Relaxed structures: AcLuS3

In AcLuS3, a fraction x of the S atoms was replaced by Te. Every composition used one cell of 10 atoms with 6 of these sites, and the atoms and the lattice relaxed.

AcLuS3 (Cmcm), relaxed in r2SCAN+D3(BJ)-ATM:
{"group": "Cmcm", "cell": {"a": 3.99, "b": 12.711, "c": 9.667}, "sites": [["Ac", "4c", 0, 0.2548, 0.75], ["Lu", "4a", 0, 0, 0], ["S", "4c", 0, 0.075, 0.25], ["S", "8f", 0, 0.3621, 0.0571]]}

Ac2Lu2TeS5 (Amm2), relaxed in PBEsol:
{"group": "Amm2", "cell": {"a": 10.216, "b": 3.956, "c": 12.555}, "sites": [["Ac", "2a", 0, 0, 0.7529], ["Ac", "2b", 0.5, 0, 0.225], ["Lu", "4c", 0.2313, 0, 0.0018], ["S", "2a", 0, 0, 0.0816], ["S", "4c", 0.1809, 0, 0.3641], ["S", "4c", 0.2979, 0, 0.6395], ["Te", "2b", 0.5, 0, 0.9297]]}

Ac2Lu2TeS5 (Amm2), relaxed in r2SCAN:
{"group": "Amm2", "cell": {"a": 10.313, "b": 4.005, "c": 12.804}, "sites": [["Ac", "2a", 0, 0, 0.7527], ["Ac", "2b", 0.5, 0, 0.225], ["Lu", "4c", 0.2311, 0, 0.0016], ["S", "2a", 0, 0, 0.083], ["S", "4c", 0.1793, 0, 0.3662], ["S", "4c", 0.2983, 0, 0.6381], ["Te", "2b", 0.5, 0, 0.9274]]}

Ac2Lu2TeS5 (Amm2), relaxed in r2SCAN+D3(BJ)-ATM:
{"group": "Amm2", "cell": {"a": 10.281, "b": 3.992, "c": 12.729}, "sites": [["Ac", "2a", 0, 0, 0.7526], ["Ac", "2b", 0.5, 0, 0.2253], ["Lu", "4c", 0.2312, 0, 0.0016], ["S", "2a", 0, 0, 0.0821], ["S", "4c", 0.18, 0, 0.3655], ["S", "4c", 0.2979, 0, 0.6386], ["Te", "2b", 0.5, 0, 0.9283]]}

Ac2Lu2Te3S3 (Cm), relaxed in PBEsol:
{"group": "Cm", "cell": {"a": 13.134, "b": 4.138, "c": 10.426, "beta": 91.68}, "sites": [["Ac", "2a", 0.2381, 0, 0.2738], ["Ac", "2a", 0.2394, 0.5, 0.7542], ["Lu", "2a", 0.0168, 0, 0.5145], ["Lu", "2a", 0.4866, 0.5, 0.9739], ["S", "2a", 0.0798, 0, 0.7521], ["S", "2a", 0.1385, 0.5, 0.4575], ["S", "2a", 0.3667, 0, 0.9137], ["Te", "2a", 0.1441, 0.5, 0.0528], ["Te", "2a", 0.3593, 0, 0.5604], ["Te", "2a", 0.4308, 0.5, 0.2471]]}

Ac2Lu2Te3S3 (Cm), relaxed in r2SCAN:
{"group": "Cm", "cell": {"a": 13.443, "b": 4.188, "c": 10.525, "beta": 91.8}, "sites": [["Ac", "2a", 0.2391, 0.5, 0.7553], ["Ac", "2a", 0.2393, 0, 0.2749], ["Lu", "2a", 0.0154, 0, 0.5136], ["Lu", "2a", 0.4879, 0.5, 0.9731], ["S", "2a", 0.0813, 0, 0.7508], ["S", "2a", 0.136, 0.5, 0.4574], ["S", "2a", 0.3694, 0, 0.9141], ["Te", "2a", 0.1432, 0.5, 0.0536], ["Te", "2a", 0.3602, 0, 0.5614], ["Te", "2a", 0.4282, 0.5, 0.2458]]}

Ac2Lu2Te3S3 (Cm), relaxed in r2SCAN+D3(BJ)-ATM:
{"group": "Cm", "cell": {"a": 13.356, "b": 4.174, "c": 10.493, "beta": 91.76}, "sites": [["Ac", "2a", 0.2391, 0, 0.2743], ["Ac", "2a", 0.2392, 0.5, 0.7551], ["Lu", "2a", 0.0156, 0, 0.5135], ["Lu", "2a", 0.4877, 0.5, 0.9734], ["S", "2a", 0.0805, 0, 0.751], ["S", "2a", 0.1365, 0.5, 0.4573], ["S", "2a", 0.3686, 0, 0.9148], ["Te", "2a", 0.1436, 0.5, 0.0532], ["Te", "2a", 0.3601, 0, 0.5613], ["Te", "2a", 0.4291, 0.5, 0.246]]}

Ac2Lu2Te5S (Cm), relaxed in PBEsol:
{"group": "Cm", "cell": {"a": 13.601, "b": 4.248, "c": 10.881, "beta": 91.61}, "sites": [["Ac", "2a", 0.2432, 0, 0.2538], ["Ac", "2a", 0.2595, 0.5, 0.7645], ["Lu", "2a", 0.4851, 0.5, 0.9924], ["Lu", "2a", 0.4987, 0.5, 0.5016], ["S", "2a", 0.3694, 0, 0.9281], ["Te", "2a", 0.0765, 0, 0.753], ["Te", "2a", 0.1422, 0.5, 0.0509], ["Te", "2a", 0.1447, 0.5, 0.4518], ["Te", "2a", 0.3547, 0, 0.557], ["Te", "2a", 0.4261, 0.5, 0.2466]]}

Ac2Lu2Te5S (Cm), relaxed in r2SCAN+D3(BJ)-ATM:
{"group": "Cm", "cell": {"a": 13.853, "b": 4.292, "c": 10.945, "beta": 91.47}, "sites": [["Ac", "2a", 0.2442, 0, 0.2538], ["Ac", "2a", 0.2585, 0.5, 0.7658], ["Lu", "2a", 0.4864, 0.5, 0.9919], ["Lu", "2a", 0.4984, 0.5, 0.501], ["S", "2a", 0.3708, 0, 0.9294], ["Te", "2a", 0.0779, 0, 0.7523], ["Te", "2a", 0.1412, 0.5, 0.0523], ["Te", "2a", 0.142, 0.5, 0.4489], ["Te", "2a", 0.3564, 0, 0.5588], ["Te", "2a", 0.4242, 0.5, 0.2457]]}

AcLuTe3 (Cmcm), relaxed in r2SCAN+D3(BJ)-ATM:
{"group": "Cmcm", "cell": {"a": 4.419, "b": 14.155, "c": 10.899}, "sites": [["Ac", "4c", 0, 0.2512, 0.75], ["Lu", "4a", 0, 0, 0], ["Te", "4c", 0, 0.0759, 0.25], ["Te", "8f", 0, 0.3588, 0.0556]]}
